Relaxed point defects in TeInTlO6 (P321)

Each is one defect in a periodic cell, named by the atoms that it adds and removes. Nearby atoms may have rearranged, and its site needn't be the most stable one. Unless it was free, the lattice is the bulk crystal's, which may come from another functional.

One O vacancy (In9O53Te9Tl9, charge +2), loosely relaxed in r2SCAN:
80
Lattice="9.0495 0 -4.9002 -4.5248 7.8371 -4.9002 4.5248 7.8371 4.9002" pbc="T T T"
Tl 1.93 7.806 -7.39
Tl 5.799 10.019 -7.439
Tl 5.84 5.53 -7.326
O 1.454 9.742 -6.294
O 7.714 9.703 -6.341
O 0.237 6.788 -6.203
O 7.575 4.655 -6.106
O 6.04 7.305 -6.059
O 5.882 12.021 -6.064
O 3.268 6.891 -5.931
O 4.417 9.476 -5.869
In 7.917 8.093 -5.083
In 7.323 2.889 -4.914
In 2.831 4.914 -4.903
In -1.146 7.799 -4.94
Te 4.589 7.812 -4.899
In 2.842 10.678 -4.881
In 7.503 12.739 -4.834
O 4.454 6.149 -3.943
O -3.007 8.472 -3.946
O 7.871 1.027 -3.779
O 6.116 8.314 -3.8
O 3.351 8.765 -3.784
O 8.874 14.115 -3.833
O 1.266 11.44 -3.677
O 3.08 3.214 -3.601
O 9.229 8.832 -3.598
O 0.161 8.905 -3.611
O 7.586 10.999 -3.63
O 5.819 3.608 -3.541
O 1.441 5.899 -3.456
O -1.303 6.152 -3.464
O 4.376 11.472 -3.512
O 5.976 13.718 -3.528
O 8.87 3.709 -3.436
Te -0.006 10.524 -2.567
Tl 1.314 2.301 -2.455
Te 4.535 2.577 -2.494
Tl 10.966 7.841 -2.485
Tl 1.861 7.87 -2.466
Tl 5.82 10.082 -2.499
Te 9.035 10.422 -2.49
Tl 1.347 13.436 -2.539
Te -0.016 5.239 -2.363
Te 4.546 13.052 -2.402
Tl 5.696 5.527 -2.311
Te 9.192 5.105 -2.185
O 3.223 1.636 -1.452
O -0.102 12.097 -1.456
O 9.051 6.825 -1.447
O 7.727 9.535 -1.388
O 10.466 9.747 -1.394
O 1.396 9.809 -1.433
O 8.896 12.018 -1.415
O 4.349 4.124 -1.348
O 1.23 4.267 -1.254
O 7.572 4.64 -1.292
O 5.801 12.087 -1.309
O 3.067 12.47 -1.31
O 0.194 6.82 -1.23
O -0.246 1.583 -1.105
O 3.277 6.846 -1.135
O 4.335 9.44 -1.067
O 1.44 15.033 -1.093
O 12.185 6.892 -0.983
O 6.004 7.178 -1.03
In 2.805 4.95 -0.013
Te 4.486 7.849 -0.019
In 7.856 7.89 0.041
In 2.828 10.786 -0.024
O 3.173 8.822 0.976
O 4.228 6.288 1.081
O 5.957 8.449 1.059
O 9.31 8.89 1.248
O 3.018 3.273 1.27
O 1.235 11.391 1.292
O 1.328 5.885 1.439
O 7.781 6.151 1.378
O 4.348 11.495 1.444
Te 4.514 7.844 4.864

One Tl vacancy (In9O54Te9Tl8, charge -3), loosely relaxed in r2SCAN:
80
Lattice="9.0495 0 -4.9002 -4.5248 7.8371 -4.9002 4.5248 7.8371 4.9002" pbc="T T T"
Tl 1.913 7.832 -7.354
Tl 5.866 5.548 -7.305
Tl 5.912 10.137 -7.325
O 4.362 4.198 -6.285
O 7.775 9.545 -6.271
O 1.402 9.739 -6.305
O 7.604 4.62 -6.198
O 0.191 6.814 -6.227
O 5.779 12.126 -6.158
O 3.242 6.88 -5.956
O 5.978 7.287 -6.014
O 4.336 9.441 -6.004
In 7.393 2.937 -4.921
In 2.797 4.977 -4.869
In 7.917 7.8 -4.948
In -1.124 7.872 -4.87
Te 4.51 7.865 -4.876
In 7.413 12.759 -4.915
In 2.832 10.629 -4.845
O 4.461 6.166 -3.974
O 7.754 0.972 -3.874
O 6.07 8.442 -3.868
O -3.054 8.504 -3.866
O 3.341 8.797 -3.772
O 8.86 14.1 -3.828
O 3.073 3.205 -3.658
O 0.185 8.914 -3.661
O 5.804 3.534 -3.594
O 1.436 5.867 -3.555
O 9.208 8.875 -3.573
O 7.564 11.077 -3.595
O 1.284 11.422 -3.636
O 8.918 3.636 -3.482
O 7.719 6.104 -3.472
O -1.312 6.171 -3.497
O 4.396 11.494 -3.516
O 5.967 13.747 -3.528
Tl 1.255 2.315 -2.555
Te 4.507 2.582 -2.526
Tl 10.914 7.831 -2.457
Tl 5.78 10.073 -2.491
Te 0.081 10.375 -2.502
Te 9.018 10.456 -2.483
Tl 1.302 13.385 -2.452
Te 9.012 5.207 -2.365
Te 0.072 5.328 -2.412
Tl 5.8 5.549 -2.401
Te 4.533 13.069 -2.411
O 3.18 1.68 -1.464
O 4.369 4.156 -1.419
O 7.716 9.552 -1.384
O 1.47 9.837 -1.38
O 10.468 9.781 -1.389
O -0.126 12.03 -1.398
O 1.274 4.249 -1.303
O 7.567 4.557 -1.264
O 9.209 6.797 -1.277
O 5.807 12.111 -1.339
O 3.082 12.463 -1.303
O 0.2 6.775 -1.237
O -0.191 1.592 -1.069
O 3.271 6.855 -1.1
O 12.293 6.881 -1.051
O 6.01 7.226 -1.057
O 1.49 15.026 -1.027
O 4.437 9.507 -0.914
Te 0.014 0.01 -0.004
In 2.823 4.974 -0.021
Te 4.455 7.799 -0.028
In 7.841 7.843 0.011
In 2.796 10.738 -0.026
O 4.3 6.228 1.098
O 5.952 8.372 1.105
O 3.216 8.801 1.07
O 3.086 3.274 1.328
O 9.243 8.852 1.265
O 1.231 11.413 1.316
O 1.402 5.891 1.438
O 7.747 6.127 1.387
O 4.323 11.511 1.406

One Tl vacancy (In9O54Te9Tl8, charge -2, atomic moments summing to 0.9 μB), loosely relaxed in r2SCAN:
80
Lattice="9.0495 0 -4.9002 -4.5248 7.8371 -4.9002 4.5248 7.8371 4.9002" pbc="T T T"
Tl 5.851 5.56 -7.306
Tl 1.913 7.836 -7.344
Tl 5.881 10.117 -7.325
O 4.376 4.196 -6.287
O 7.764 9.549 -6.281
O 1.399 9.74 -6.288
O 7.615 4.628 -6.194
O 0.19 6.805 -6.216
O 5.793 12.116 -6.178
O 3.239 6.873 -5.951
O 5.976 7.286 -6.004
O 4.324 9.433 -5.999
In 7.386 2.928 -4.912
In 2.813 4.965 -4.877
In -1.146 7.843 -4.893
In 7.9 7.81 -4.928
Te 4.499 7.86 -4.865
In 7.388 12.769 -4.896
In 2.844 10.641 -4.85
O 4.447 6.164 -3.959
O 7.755 0.971 -3.872
O 6.059 8.443 -3.861
O -3.049 8.499 -3.871
O 3.322 8.801 -3.774
O 8.853 14.101 -3.828
O 3.07 3.208 -3.642
O 5.804 3.534 -3.586
O 1.419 5.882 -3.568
O 0.165 8.92 -3.65
O 9.218 8.878 -3.585
O 7.573 11.078 -3.598
O 1.292 11.402 -3.606
O 8.928 3.632 -3.493
O 7.728 6.1 -3.488
O -1.315 6.164 -3.498
O 4.404 11.493 -3.515
O 5.962 13.751 -3.518
Tl 1.27 2.298 -2.541
Te 4.51 2.583 -2.514
Tl 10.92 7.83 -2.462
Tl 5.792 10.076 -2.484
Te 0.061 10.401 -2.485
Te 9.029 10.455 -2.491
Tl 1.313 13.401 -2.472
Te 9.021 5.206 -2.376
Te 0.058 5.314 -2.419
Tl 5.81 5.552 -2.404
Te 4.531 13.065 -2.407
O 3.185 1.682 -1.44
O 4.376 4.16 -1.409
O 7.73 9.553 -1.388
O 10.481 9.785 -1.399
O -0.133 12.028 -1.397
O 1.281 4.264 -1.322
O 7.578 4.558 -1.272
O 0.188 6.785 -1.252
O 9.221 6.794 -1.287
O 1.432 9.821 -1.348
O 5.804 12.109 -1.326
O 3.07 12.455 -1.305
O -0.192 1.592 -1.069
O 3.265 6.876 -1.105
O 12.295 6.872 -1.057
O 6.014 7.232 -1.063
O 1.482 15.02 -1.03
O 4.428 9.514 -0.922
Te 0.007 0.007 -0.004
In 2.826 4.998 -0.048
Te 4.463 7.807 -0.036
In 7.853 7.843 0.005
In 2.817 10.743 -0.014
O 4.306 6.222 1.081
O 5.958 8.371 1.102
O 3.225 8.805 1.07
O 3.103 3.259 1.313
O 9.241 8.852 1.278
O 1.243 11.418 1.307
O 1.412 5.886 1.422
O 7.753 6.127 1.386
O 4.338 11.512 1.408

One Te vacancy (In9O54Te8Tl9, charge -6), loosely relaxed in r2SCAN:
80
Lattice="9.0495 0 -4.9002 -4.5248 7.8371 -4.9002 4.5248 7.8371 4.9002" pbc="T T T"
Tl 5.763 5.926 -7.715
Tl 2.231 7.716 -7.709
Tl 5.571 9.876 -7.693
O 4.369 4.211 -6.311
O 1.444 9.8 -6.285
O 7.534 4.617 -6.234
O 0.248 6.837 -6.249
O 5.805 12.048 -6.245
O 3.154 6.949 -5.83
O 5.99 7.105 -5.841
O 4.458 9.489 -5.807
In 7.396 2.934 -4.905
In 2.86 4.869 -4.91
In -1.152 7.814 -4.928
Te 4.53 7.839 -4.854
In 7.939 7.875 -4.904
In 2.792 10.771 -4.908
In 7.337 12.76 -4.915
O 4.298 6.253 -3.778
O 6.016 8.414 -3.766
O 3.271 8.826 -3.774
O 5.766 3.623 -3.635
O 9.054 3.806 -3.629
O -1.235 5.958 -3.609
O -2.761 8.138 -3.623
O 0.243 8.864 -3.641
O 7.555 11.019 -3.639
O 5.762 13.764 -3.628
O 8.388 13.965 -3.558
O 7.868 1.462 -3.486
O 3.064 3.225 -3.538
O 1.439 5.8 -3.503
O 7.825 6.189 -3.498
O 9.26 8.885 -3.541
O 1.26 11.41 -3.53
O 4.308 11.509 -3.491
Te 4.553 2.632 -2.482
Tl 5.92 5.562 -2.483
Tl 1.855 7.762 -2.499
Tl 5.805 10.174 -2.482
Te -0.004 10.41 -2.489
Te 9.028 10.473 -2.491
Te -0.012 5.072 -2.402
Te 9.188 5.296 -2.411
Te 4.399 13.14 -2.41
Tl 1.252 1.889 -2.092
Tl 11.32 7.984 -2.065
Tl 1.001 13.626 -2.075
O 4.447 4.25 -1.386
O 7.665 4.6 -1.372
O 0.16 6.736 -1.363
O -1.308 9.501 -1.418
O 7.688 9.575 -1.387
O 1.439 9.687 -1.387
O 5.766 12.17 -1.371
O 3.286 1.866 -1.262
O 1.289 4.209 -1.27
O 9.291 6.85 -1.266
O 10.34 9.774 -1.276
O -0.04 11.881 -1.255
O 3.008 12.455 -1.259
O 3.265 6.841 -1.126
O 6.019 7.258 -1.134
O 4.274 9.421 -1.136
Te 4.525 7.839 -0.064
In 2.856 4.935 0.029
In 7.876 7.842 0.032
In 2.834 10.728 0.023
O 4.46 6.213 0.921
O 5.973 8.603 0.909
O 3.167 8.72 0.942
O 1.288 11.404 1.339
O 3.062 3.262 1.352
O 1.506 6.032 1.379
O 7.611 6.112 1.366
O 9.22 8.862 1.351
O 4.449 11.351 1.395
O 3.383 6.413 3.54
O 6.355 7.537 3.495
O 3.91 9.479 3.626

One Te vacancy (In9O54Te8Tl9, charge -5, atomic moments summing to 0.9 μB), loosely relaxed in r2SCAN:
80
Lattice="9.0495 0 -4.9002 -4.5248 7.8371 -4.9002 4.5248 7.8371 4.9002" pbc="T T T"
Tl 5.8 5.917 -7.696
Tl 2.139 7.787 -7.683
Tl 5.557 9.857 -7.723
O 0.266 6.83 -6.251
O 7.723 9.507 -6.333
O 7.535 4.625 -6.249
O 5.779 12.02 -6.248
O 3.215 6.921 -5.925
O 6.004 7.098 -5.842
O 4.47 9.493 -5.817
In 7.402 2.952 -4.907
In 2.856 4.879 -4.913
In -1.151 7.815 -4.938
Te 4.526 7.838 -4.876
In 7.939 7.894 -4.912
In 2.799 10.775 -4.913
In 7.268 12.648 -4.918
O 4.277 6.26 -3.796
O 6.002 8.396 -3.762
O 3.232 8.806 -3.823
O 8.445 14.002 -3.747
O 3.058 3.238 -3.551
O 5.755 3.64 -3.649
O 9.064 3.828 -3.639
O -1.209 5.962 -3.623
O -2.788 8.098 -3.64
O 0.238 8.854 -3.643
O 7.539 10.98 -3.648
O 5.832 13.735 -3.581
O 7.856 1.464 -3.49
O 1.456 5.811 -3.493
O 7.85 6.217 -3.488
O 9.272 8.888 -3.542
O 1.255 11.414 -3.54
O 4.338 11.493 -3.494
Te 4.537 2.655 -2.487
Tl 5.918 5.581 -2.513
Tl 1.867 7.775 -2.47
Te -0.02 10.405 -2.514
Te 9.032 10.48 -2.507
Te 0.003 5.083 -2.405
Te 9.182 5.3 -2.397
Tl 5.798 10.135 -2.445
Te 4.432 13.118 -2.405
Tl 1.237 1.895 -2.097
Tl 1.083 13.574 -2.068
Tl 11.311 7.99 -2.048
O 8.862 12.114 -1.502
O 5.957 1.977 -1.394
O 4.446 4.266 -1.391
O 7.656 4.613 -1.375
O 7.7 9.59 -1.382
O 1.419 9.707 -1.387
O 3.273 1.87 -1.275
O 1.285 4.206 -1.262
O 0.175 6.737 -1.346
O 10.345 9.823 -1.286
O -0.105 11.912 -1.322
O 5.766 12.139 -1.345
O 3.03 12.435 -1.26
O 9.316 6.85 -1.235
O 12.47 6.5 -1.092
O 3.261 6.822 -1.091
O 6.008 7.217 -1.091
O 4.24 9.381 -1.136
In 2.857 4.921 0.03
Te 4.514 7.824 -0.03
In 7.865 7.842 0.036
In 2.842 10.721 0.035
O 5.969 8.623 0.902
O 4.411 6.235 1.017
O 3.157 8.722 0.97
O 3.041 3.231 1.318
O 9.205 8.878 1.343
O 1.266 11.434 1.299
O 7.652 6.094 1.364
O 4.453 11.347 1.408
O 1.58 6.036 1.483
O 6.366 7.522 3.47
O 3.904 9.45 3.648

One In vacancy (In8O54Te9Tl9, charge -3), loosely relaxed in r2SCAN:
80
Lattice="9.0495 0 -4.9002 -4.5248 7.8371 -4.9002 4.5248 7.8371 4.9002" pbc="T T T"
Tl 5.914 5.632 -7.456
Tl 5.899 10.073 -7.449
Tl 1.759 7.838 -7.29
O 4.397 4.245 -6.358
O 0.278 6.713 -6.229
O 5.782 12.07 -6.219
O 7.579 4.546 -6.139
O 3.269 6.896 -5.988
O 6.023 7.172 -5.911
O 4.391 9.464 -5.935
In 7.323 2.89 -4.858
In 2.837 4.94 -4.93
In 7.903 7.847 -4.938
Te 4.529 7.853 -4.918
In 2.827 10.755 -4.89
In 7.344 12.73 -4.928
O 4.309 6.27 -3.854
O 8.837 13.977 -3.926
O 7.614 0.9 -3.84
O 6.019 8.434 -3.833
O 3.261 8.81 -3.845
O 5.737 3.641 -3.671
O -3.251 8.299 -3.676
O 3.039 3.287 -3.636
O 9.227 8.866 -3.591
O 0.313 8.997 -3.582
O 7.592 11.036 -3.634
O 1.317 11.516 -3.567
O 5.973 13.69 -3.576
O 8.894 3.622 -3.484
O -1.241 5.926 -3.497
O 7.769 6.127 -3.519
O 4.411 11.466 -3.537
O 1.487 5.801 -3.415
Te 4.489 2.685 -2.533
Tl 5.858 5.608 -2.493
Tl 1.789 7.835 -2.509
Tl 10.915 7.848 -2.452
Tl 5.84 10.093 -2.464
Te 0.075 10.482 -2.477
Te 9.05 10.477 -2.508
Te 0.006 5.12 -2.351
Te 9.051 5.206 -2.4
Te 4.562 13.056 -2.427
Tl 1.352 13.474 -2.359
Tl 1.377 2.133 -2.286
O 6.011 2.057 -1.491
O 3.276 1.828 -1.394
O 4.419 4.287 -1.427
O -1.277 9.577 -1.383
O 7.753 9.563 -1.398
O 10.454 9.778 -1.395
O -0.104 12.057 -1.366
O 7.583 4.617 -1.302
O 0.19 6.745 -1.268
O 9.214 6.791 -1.303
O 1.484 9.821 -1.321
O 5.823 12.045 -1.328
O 3.106 12.398 -1.331
O 1.267 4.22 -1.197
O 3.206 6.915 -1.074
O 5.995 7.247 -1.091
O 4.328 9.44 -1.053
O -0.28 1.631 -0.97
O 12.179 6.868 -1.035
In 2.878 4.945 -0.016
Te 4.51 7.841 -0.017
In 7.878 7.847 0.012
Te 13.491 7.818 0.027
In 2.908 10.775 0.039
O 4.354 6.248 1.023
O 6 8.49 1.002
O 3.246 8.792 1.066
O 3.111 3.305 1.342
O 9.217 8.936 1.258
O 1.285 11.381 1.291
O 1.439 5.885 1.406
O 7.752 6.119 1.37
O 4.468 11.334 1.487
O 5.801 7.39 3.695

One In vacancy (In8O54Te9Tl9, charge -2, atomic moments summing to 0.9 μB), loosely relaxed in r2SCAN:
80
Lattice="9.0495 0 -4.9002 -4.5248 7.8371 -4.9002 4.5248 7.8371 4.9002" pbc="T T T"
Tl 5.904 5.635 -7.453
Tl 5.879 10.068 -7.451
Tl 1.775 7.842 -7.296
O 4.402 4.243 -6.357
O 7.58 4.56 -6.152
O 0.276 6.718 -6.221
O 5.784 12.066 -6.219
O 3.26 6.89 -5.987
O 6.019 7.174 -5.911
O 4.379 9.459 -5.933
In 7.325 2.894 -4.867
In 2.848 4.931 -4.931
In 7.897 7.841 -4.927
Te 4.522 7.852 -4.917
In 2.834 10.758 -4.899
In 7.339 12.738 -4.923
O 4.303 6.27 -3.851
O 8.834 13.979 -3.923
O 7.622 0.904 -3.844
O 6.01 8.436 -3.833
O 3.243 8.811 -3.85
O 5.74 3.635 -3.664
O -3.241 8.303 -3.68
O 3.038 3.28 -3.628
O 9.233 8.871 -3.6
O 0.306 8.983 -3.587
O 7.59 11.039 -3.634
O 1.316 11.496 -3.559
O 5.964 13.699 -3.561
O 8.89 3.626 -3.488
O -1.237 5.945 -3.506
O 7.766 6.127 -3.517
O 4.406 11.465 -3.526
O 1.486 5.811 -3.427
Te 4.494 2.682 -2.527
Tl 5.857 5.609 -2.489
Tl 1.812 7.827 -2.501
Tl 10.917 7.846 -2.452
Tl 5.848 10.089 -2.456
Te 0.061 10.487 -2.472
Te 9.053 10.477 -2.513
Te 0.012 5.126 -2.355
Te 9.052 5.207 -2.4
Te 4.554 13.05 -2.423
Tl 1.343 13.481 -2.361
Tl 1.374 2.133 -2.293
O 6.006 2.045 -1.48
O 3.276 1.825 -1.385
O 4.419 4.282 -1.424
O -1.276 9.562 -1.398
O 7.758 9.565 -1.399
O 10.457 9.781 -1.4
O -0.112 12.055 -1.371
O 7.583 4.62 -1.299
O 0.19 6.753 -1.283
O 9.221 6.79 -1.302
O 1.476 9.81 -1.336
O 5.817 12.054 -1.325
O 3.1 12.407 -1.318
O 1.274 4.226 -1.21
O 3.209 6.911 -1.066
O 5.999 7.248 -1.088
O 4.324 9.438 -1.057
O -0.274 1.636 -0.97
O 12.186 6.868 -1.036
In 2.882 4.945 -0.011
Te 4.517 7.843 -0.013
In 7.883 7.848 0.006
Te 13.5 7.82 0.024
In 2.909 10.767 0.041
O 4.357 6.246 1.023
O 6.007 8.492 1.004
O 3.253 8.795 1.069
O 3.11 3.287 1.331
O 9.217 8.929 1.271
O 1.288 11.389 1.284
O 1.438 5.884 1.401
O 7.754 6.123 1.383
O 4.466 11.349 1.48
O 5.813 7.384 3.699

One interstitial O atom (In9O55Te9Tl9, charge -2), loosely relaxed in r2SCAN:
82
Lattice="9.0495 0 -4.9002 -4.5248 7.8371 -4.9002 4.5248 7.8371 4.9002" pbc="T T T"
Tl 5.769 5.593 -7.287
Tl 2.011 7.916 -7.232
Tl 5.809 10.043 -7.11
O 3.832 9.1 -6.43
O 4.449 4.15 -6.246
O 7.563 4.62 -6.178
O 5.834 12.173 -6.18
O 0.265 6.854 -6.119
O 3.382 6.711 -6.027
O 6.058 7.314 -5.977
In 2.94 10.736 -4.966
In 7.392 2.924 -4.879
In 2.832 4.956 -4.91
In -1.182 7.89 -4.892
Te 4.565 7.933 -4.914
O 5.413 9.764 -4.862
In 7.404 12.806 -4.896
In 7.872 7.83 -4.835
O 7.593 0.89 -4.073
O -3.097 8.558 -3.863
O 3.176 8.823 -3.921
O 8.895 14.108 -3.894
O 4.185 6.281 -3.82
O 4.726 1.069 -3.55
O 3.072 3.252 -3.632
O 5.822 3.596 -3.58
O 7.822 5.992 -3.603
O 0.203 8.882 -3.607
O 9.271 8.888 -3.628
O 7.655 11.135 -3.591
O 1.274 11.429 -3.648
O 8.994 3.573 -3.466
O 1.381 5.927 -3.502
O -1.358 6.186 -3.452
O 6.046 7.913 -3.483
O 5.99 13.787 -3.471
O 4.277 11.575 -3.403
Tl 5.837 10.07 -2.676
Tl 5.841 5.697 -2.556
Tl 1.32 2.345 -2.464
Te 4.518 2.667 -2.487
Tl 1.925 7.825 -2.459
Tl 10.98 7.837 -2.459
Te 9.078 10.447 -2.494
Te 0.024 10.472 -2.524
Tl 1.35 13.406 -2.484
Te 9.084 5.199 -2.42
Te -0.038 5.269 -2.381
Te 4.569 13.128 -2.342
O 1.508 9.806 -1.453
O 3.189 1.788 -1.376
O 4.368 4.283 -1.442
O 9.218 6.826 -1.361
O -1.214 9.535 -1.386
O 7.734 9.537 -1.448
O 10.486 9.744 -1.384
O -0.075 12.036 -1.385
O 5.859 1.999 -1.321
O 1.248 4.316 -1.29
O 7.617 4.603 -1.323
O 0.188 6.831 -1.276
O 5.808 12.087 -1.301
O 3.082 12.559 -1.208
O -0.202 1.622 -1.114
O 12.377 6.835 -1.141
O 4.408 9.415 -1.1
O 1.507 15.096 -1.073
O 3.258 6.89 -1.03
O 6.052 7.048 -0.862
In 2.871 4.916 0.016
Te 4.557 7.857 0.009
In 7.925 7.883 0.014
In 2.872 10.781 -0.037
O 3.252 8.853 1.018
O 4.282 6.31 1.128
O 6.016 8.528 1.056
O 3.049 3.243 1.344
O 1.31 11.405 1.327
O 1.467 5.901 1.385
O 4.368 11.53 1.403
O 7.791 6.243 1.479
Te 4.531 7.876 4.854

One interstitial O atom (In9O55Te9Tl9, charge -1, atomic moments summing to 0.9 μB), loosely relaxed in r2SCAN:
82
Lattice="9.0495 0 -4.9002 -4.5248 7.8371 -4.9002 4.5248 7.8371 4.9002" pbc="T T T"
Tl 5.817 5.578 -7.324
Tl 1.949 7.903 -7.266
Tl 5.851 10.086 -7.218
O 4.415 4.187 -6.285
O 3.928 9.259 -6.316
O 7.583 4.623 -6.19
O 5.814 12.143 -6.184
O 0.23 6.837 -6.147
O 3.314 6.828 -5.976
O 6.04 7.266 -5.951
In 7.384 2.929 -4.886
In 2.836 4.958 -4.917
In 7.885 7.831 -4.859
In -1.17 7.886 -4.895
Te 4.574 7.92 -4.898
O 5.548 9.665 -4.918
In 2.857 10.767 -4.939
In 7.384 12.791 -4.891
O 7.658 0.926 -3.974
O 4.257 6.263 -3.863
O 3.255 8.852 -3.869
O 8.873 14.1 -3.865
O -3.079 8.511 -3.843
O 3.059 3.255 -3.632
O 5.805 3.591 -3.594
O 7.798 6.035 -3.577
O 0.239 8.899 -3.638
O 9.259 8.886 -3.619
O 7.619 11.095 -3.602
O 1.267 11.449 -3.643
O 8.974 3.603 -3.49
O 1.416 5.93 -3.504
O -1.323 6.182 -3.47
O 6.044 8.016 -3.48
O 5.976 13.775 -3.478
O 4.322 11.538 -3.444
Tl 5.829 10.097 -2.581
Tl 1.309 2.323 -2.459
Te 4.506 2.658 -2.505
Tl 5.843 5.657 -2.521
Tl 1.927 7.841 -2.46
Tl 10.964 7.841 -2.454
Te 0.031 10.47 -2.526
Te 9.064 10.451 -2.495
Tl 1.326 13.419 -2.456
Te 9.07 5.206 -2.415
Te -0.01 5.263 -2.39
Te 4.546 13.107 -2.364
O 1.508 9.81 -1.455
O 3.193 1.768 -1.389
O 5.876 1.982 -1.354
O 4.376 4.259 -1.433
O -1.212 9.508 -1.431
O 7.739 9.548 -1.422
O 10.485 9.767 -1.387
O -0.1 12.03 -1.39
O 1.262 4.302 -1.296
O 7.599 4.612 -1.321
O 0.206 6.825 -1.282
O 9.227 6.815 -1.34
O 5.798 12.1 -1.3
O 3.071 12.516 -1.245
O -0.205 1.612 -1.082
O 12.341 6.85 -1.099
O 4.386 9.421 -1.071
O 1.495 15.088 -1.058
O 3.268 6.884 -1.047
O 6.038 7.08 -0.894
Te 0 0.025 -0.021
In 2.862 4.924 0.009
Te 4.544 7.851 0.019
In 7.911 7.865 0.01
In 2.866 10.773 -0.019
O 3.243 8.842 1.035
O 4.276 6.296 1.122
O 6.009 8.502 1.069
O 3.065 3.236 1.316
O 9.241 8.898 1.329
O 1.288 11.407 1.309
O 1.456 5.902 1.392
O 7.768 6.197 1.447
O 4.383 11.525 1.396

One interstitial Tl atom (In9O54Te9Tl10, charge +3), loosely relaxed in r2SCAN:
82
Lattice="9.0495 0 -4.9002 -4.5248 7.8371 -4.9002 4.5248 7.8371 4.9002" pbc="T T T"
Tl 5.698 10.137 -7.842
Tl 5.878 5.612 -7.357
Tl 1.933 7.803 -7.437
O 4.449 4.198 -6.267
O 0.25 6.754 -6.263
O 7.578 9.573 -6.277
O 1.423 9.701 -6.317
O 5.916 12.169 -6.295
O 7.595 4.635 -6.219
O 3.298 6.85 -6.014
O 4.424 9.468 -5.992
O 6.019 7.177 -5.843
In -1.077 7.789 -4.956
In 7.31 2.941 -4.948
In 2.872 4.949 -4.87
In 7.916 7.731 -4.904
Te 4.49 7.811 -4.892
Tl 6.037 10.538 -4.861
In 2.67 10.705 -4.907
In 7.517 13.021 -4.938
O 3.146 8.79 -3.952
O 7.875 1.027 -3.816
O 4.285 6.29 -3.781
O -2.949 8.314 -3.82
O 5.942 8.586 -3.781
O 8.88 14.168 -3.833
O 3.081 3.227 -3.617
O 5.8 3.566 -3.579
O -1.287 6.103 -3.557
O 9.16 8.935 -3.628
O 5.966 13.684 -3.565
O 8.826 3.746 -3.54
O 1.438 5.925 -3.526
O 0.126 8.875 -3.547
O 7.556 11.242 -3.495
O 4.444 11.347 -3.484
O 1.221 11.385 -3.544
O 7.67 6.181 -3.412
Tl 1.331 2.294 -2.494
Te 4.529 2.572 -2.52
Tl 10.875 7.837 -2.51
Te -0.068 10.442 -2.462
Te 9.089 10.493 -2.5
Te 0.014 5.219 -2.438
Te 8.996 5.278 -2.374
Tl 5.782 5.518 -2.377
Tl 1.888 7.861 -2.428
Te 4.559 13.004 -2.418
Tl 1.341 13.363 -2.431
Tl 5.902 9.98 -1.893
O 10.543 9.785 -1.47
O 3.23 1.646 -1.443
O 4.416 4.125 -1.356
O -0.171 12.037 -1.375
O 1.27 4.27 -1.323
O 0.192 6.796 -1.325
O 9.271 6.803 -1.252
O 7.861 9.534 -1.327
O 1.324 9.749 -1.33
O 5.824 12.094 -1.266
O 3.102 12.376 -1.335
O 7.628 4.581 -1.23
O 12.332 7.003 -1.101
O 5.963 7.255 -1.082
O 4.116 9.326 -1.094
O 1.506 15.06 -1.108
O 3.197 6.829 -1.024
O -0.045 1.721 -0.935
Te 0.064 0.049 -0.04
In 2.82 4.925 -0.031
Te 4.472 7.777 0.042
In 2.793 10.748 0.031
In 7.891 7.76 0.067
O 5.99 8.5 0.983
O 4.327 6.194 1.079
O 3.269 8.804 1.13
O 9.286 8.857 1.247
O 3.046 3.247 1.267
O 1.223 11.465 1.255
O 1.347 5.93 1.37
O 7.76 6.031 1.373
O 4.393 11.466 1.367

One interstitial Tl atom (In9O54Te9Tl10, charge +1), loosely relaxed in r2SCAN:
82
Lattice="9.0495 0 -4.9002 -4.5248 7.8371 -4.9002 4.5248 7.8371 4.9002" pbc="T T T"
Tl 1.978 7.836 -7.413
Tl 5.733 10.331 -7.374
Tl 5.709 5.359 -7.263
O 1.42 9.76 -6.312
O 7.579 4.559 -6.243
O 0.373 6.729 -6.224
O 7.766 9.639 -6.19
O 5.803 12.186 -6.179
O 3.298 6.804 -5.997
O 4.359 9.359 -6.007
O 6.027 7.032 -5.781
In -1.062 7.835 -5.308
In 7.35 2.908 -4.908
In 2.796 4.932 -4.87
Te 4.47 7.817 -4.866
In 2.847 10.736 -4.949
In 7.432 12.729 -4.864
In 7.898 7.83 -4.518
O -3.011 8.704 -4.041
O 3.146 8.816 -3.922
O 7.839 1.028 -3.843
O 4.224 6.279 -3.755
O 5.947 8.483 -3.825
O 8.934 14.165 -3.788
O 1.27 11.419 -3.653
O 3.054 3.217 -3.632
O 5.795 3.601 -3.618
O -1.298 6.047 -3.622
O 0.063 8.857 -3.573
O 9.387 8.869 -3.615
O 7.624 11.005 -3.605
O 4.409 11.456 -3.557
O 8.837 3.74 -3.503
O 1.425 5.921 -3.47
O 6.032 13.695 -3.524
O 7.661 6.113 -3.421
Tl 1.304 2.256 -2.474
Te 4.541 2.634 -2.544
Tl -1.709 7.85 -2.477
Te 9.061 10.379 -2.471
Te 0.038 10.544 -2.491
Te 4.584 13.013 -2.454
Tl 1.373 13.434 -2.54
Te 0.016 5.161 -2.414
Tl 5.768 5.544 -2.389
Tl 11.055 7.819 -2.429
Tl 1.92 7.851 -2.418
Tl 5.837 10.118 -2.416
Te 9.027 5.291 -2.344
O 7.738 9.408 -1.478
O 3.213 1.765 -1.437
O 4.357 4.18 -1.395
O 1.454 9.797 -1.425
O -0.055 12.086 -1.367
O 1.25 4.254 -1.272
O 0.038 6.834 -1.325
O 9.246 6.869 -1.303
O 10.476 9.735 -1.349
O 8.843 11.915 -1.326
O 5.804 12.059 -1.3
O 3.098 12.462 -1.344
O -0.278 1.543 -1.17
O 7.588 4.639 -1.236
O 4.284 9.396 -1.102
O 1.504 15.033 -1.069
O 12.293 6.82 -0.993
O 3.205 6.855 -1.015
O 5.984 7.201 -1.036
In 2.822 4.947 0.016
Te 4.511 7.844 0.004
In 7.892 7.846 0.01
In 2.849 10.773 -0.028
O 3.256 8.846 1.047
O 4.28 6.274 1.103
O 6.009 8.437 1.059
O 9.251 8.866 1.306
O 1.266 11.358 1.321
O 4.427 11.467 1.347
O 3.061 3.301 1.354
O 1.36 5.949 1.372
O 7.822 6.189 1.421
Te 4.533 7.853 4.857
